Relaxed surfaces of CdZn3Se4 (Pmn21)

Miller indices refer to the conventional cell with roughly a = 8.1 Å, b = 7.0 Å, c = 6.7 Å. A slab's termination, or an adsorbate's site, needn't be the most stable one. Unless it was free, the lattice is the bulk crystal's, which may come from another functional.

A (100) slab (4 Cd, 16 Se and 12 Zn atoms), relaxed in r2SCAN+rVV10 with the first 16 atoms held:
32
Lattice="6.6708 0 0 0 7.0265 0 0 0 28.7003" pbc="T T F"
Se 4.018 1.134 11.253
Cd 6.656 1.157 11.253
Se 0.886 5.709 11.253
Zn 3.331 5.807 11.253
Se 4.23 4.63 13.185
Zn 3.341 2.358 13.278
Zn 0.005 4.668 13.291
Se 0.894 2.397 13.384
Zn 6.666 1.219 15.316
Se 4.221 1.318 15.316
Se 0.683 5.893 15.316
Cd 3.321 5.869 15.316
Se 0.894 2.397 17.248
Zn 0.005 4.668 17.341
Zn 3.341 2.358 17.354
Se 4.23 4.63 17.447
Se 4.172 1.448 7.066
Se 0.587 5.775 7.074
Cd 3.038 6.25 7.642
Zn 6.371 0.852 7.684
Se 0.889 2.396 9.096
Zn 3.368 2.326 9.175
Zn 0.009 4.7 9.169
Se 4.216 4.628 9.314
Se 4.039 1.127 19.362
Se 0.902 5.722 19.359
Cd 0.032 1.199 19.467
Zn 3.381 5.761 19.463
Zn 3.062 2.719 20.908
Zn 6.439 4.261 20.907
Se 4.19 4.724 21.496
Se 0.862 2.317 21.689

A (110) slab (4 Cd, 16 Se and 12 Zn atoms), relaxed in r2SCAN+rVV10:
32
Lattice="6.6708 0 0 0 10.7426 0 0 0 24.3457" pbc="T T F"
Se 0.878 9.899 7.053
Se 4.233 7.622 7.523
Zn 3.082 9.658 7.844
Zn 6.451 8.136 8.175
Se 0.898 3.306 8.345
Cd 0.144 0.867 8.91
Se 4.12 0.7 9.114
Zn 3.038 2.846 9.16
Cd 3.396 6.915 9.897
Se 0.739 6.901 10.018
Zn 0.099 4.494 10.281
Se 4.294 4.469 10.396
Se 0.945 10.711 11.316
Zn 3.409 10.724 11.388
Zn 0.068 8.467 11.775
Se 4.277 8.491 11.868
Se 0.942 3.775 12.477
Zn 3.403 3.799 12.57
Zn 0.073 1.541 12.958
Se 4.28 1.554 13.03
Se 0.958 7.797 13.95
Zn 3.434 7.771 14.065
Se 4.074 5.364 14.328
Cd 0.061 5.35 14.449
Se 0.785 0.822 15.231
Zn 6.373 9.419 15.186
Cd 3.479 0.655 15.436
Se 4.234 8.959 16
Zn 3.115 4.13 16.171
Zn 6.417 2.607 16.502
Se 0.897 4.643 16.823
Se 4.213 2.366 17.293

A (010) slab (4 Cd, 16 Se and 12 Zn atoms), relaxed in r2SCAN+rVV10:
32
Lattice="6.6708 0 0 0 8.126 0 0 0 26.1999" pbc="T T F"
Se 4.151 1.937 6.992
Se 4.151 6.189 6.992
Zn 6.325 2.004 7.806
Zn 6.325 6.122 7.806
Se 0.928 0 8.25
Zn 3.468 0 8.266
Cd 3.449 4.063 8.331
Se 0.747 4.063 8.482
Se 4.071 0 10.678
Cd 0.045 0 10.779
Zn 0.049 4.063 10.853
Se 4.273 4.063 10.87
Zn 3.414 2.022 11.913
Zn 3.414 6.104 11.913
Se 0.963 2.128 12.007
Se 0.963 5.998 12.007
Se 4.298 1.935 14.193
Se 4.298 6.191 14.193
Zn 0.079 2.041 14.287
Zn 0.079 6.085 14.287
Se 0.937 0 15.33
Zn 3.384 0 15.346
Cd 3.38 4.063 15.421
Se 0.736 4.063 15.522
Se 4.082 0 17.718
Cd 0.113 0 17.869
Zn 0.133 4.063 17.934
Se 4.263 4.063 17.95
Zn 2.99 2.059 18.393
Zn 2.99 6.067 18.393
Se 0.815 2.126 19.208
Se 0.815 6 19.208

A (120) slab (8 Cd, 32 Se and 24 Zn atoms), relaxed in r2SCAN+rVV10:
64
Lattice="6.6708 0 0 0 17.7059 0 0 0 26.8099" pbc="T T F"
Se 3.961 15.235 7.072
Se 0.909 0.293 7.361
Cd 6.374 15.76 7.73
Se 4.237 4.695 7.752
Se 0.892 6.976 8.014
Zn 3.063 17.23 7.966
Zn 6.45 4.959 8.551
Zn 3.118 6.551 8.697
Se 4.197 11.588 8.706
Zn 3.474 13.883 9.046
Se 0.954 13.947 9.18
Zn 6.395 11.916 9.418
Zn 0.089 0.929 9.546
Se 4.278 0.82 9.611
Cd 3.392 3.308 9.797
Se 0.738 3.273 9.998
Cd 0.047 7.902 10.309
Se 4.063 7.92 10.442
Zn 3.413 10.331 10.607
Se 0.941 10.358 10.753
Se 4.286 14.953 11.141
Zn 0.075 14.917 11.274
Se 0.945 17.205 11.382
Zn 3.405 17.211 11.484
Se 4.261 4.251 12.14
Zn 0.045 4.221 12.167
Se 0.933 6.481 12.378
Zn 3.389 6.539 12.377
Se 4.279 11.052 12.796
Zn 0.057 11.155 12.902
Cd 3.393 13.502 13.146
Se 0.748 13.519 13.178
Se 4.084 0.458 13.632
Cd 0.057 0.475 13.664
Zn 3.393 2.821 13.907
Se 0.944 2.924 14.014
Zn 0.054 7.437 14.433
Se 4.268 7.496 14.432
Zn 3.38 9.756 14.643
Se 0.926 9.726 14.67
Zn 0.07 14.472 15.326
Se 4.281 14.477 15.428
Zn 3.41 16.765 15.536
Se 0.95 16.73 15.669
Se 4.277 3.619 16.057
Zn 0.077 3.646 16.203
Se 0.727 6.057 16.368
Cd 3.382 6.075 16.501
Se 4.073 10.704 16.812
Cd 0.057 10.668 17.013
Se 0.943 13.157 17.199
Zn 3.424 13.047 17.264
Zn 3.059 2.061 17.392
Se 4.29 0.029 17.63
Zn 0.139 0.094 17.763
Se 0.862 2.389 18.104
Zn 6.453 7.425 18.113
Zn 3.114 9.017 18.259
Se 4.228 7.001 18.796
Zn 6.399 14.453 18.844
Se 0.902 9.282 19.058
Cd 3.039 15.922 19.08
Se 4.244 13.684 19.449
Se 0.626 16.447 19.738
